Relaxed crystal structures

CaRhH2 (P4/mmm), relaxed in r2SCAN:
{"group": "P4/mmm", "cell": {"a": 3.592, "c": 3.539}, "sites": [["Ca", "1a", 0, 0, 0], ["Rh", "1d", 0.5, 0.5, 0.5], ["H", "2e", 0, 0.5, 0.5]]}

CaCuH2 (P4/mmm), relaxed in r2SCAN:
{"group": "P4/mmm", "cell": {"a": 3.616, "c": 3.391}, "sites": [["Ca", "1a", 0, 0, 0], ["Cu", "1d", 0.5, 0.5, 0.5], ["H", "2e", 0, 0.5, 0.5]]}

CaPtH2 (P4/mmm), relaxed in r2SCAN:
{"group": "P4/mmm", "cell": {"a": 3.683, "c": 3.535}, "sites": [["Ca", "1a", 0, 0, 0], ["Pt", "1d", 0.5, 0.5, 0.5], ["H", "2e", 0, 0.5, 0.5]]}

CaPtH2 (P4/mmm), relaxed in PBEsol:
{"group": "P4/mmm", "cell": {"a": 3.673, "c": 3.476}, "sites": [["Ca", "1a", 0, 0, 0], ["Pt", "1d", 0.5, 0.5, 0.5], ["H", "2e", 0, 0.5, 0.5]]}

NaCaN2 (Imm2), relaxed in r2SCAN:
{"group": "Imm2", "cell": {"a": 3.805, "b": 5.093, "c": 5.996}, "sites": [["Ca", "2b", 0, 0.5, 0.25], ["Na", "2b", 0, 0.5, 0.7355], ["N", "4d", 0, 0.1348, -0.0112]]}

NaCaC2 (Imm2), relaxed in r2SCAN:
{"group": "Imm2", "cell": {"a": 4.075, "b": 5.415, "c": 6.324}, "sites": [["Ca", "2b", 0, 0.5, 0.25], ["Na", "2b", 0, 0.5, 0.756], ["C", "4d", 0, 0.1197, 0.0039]]}
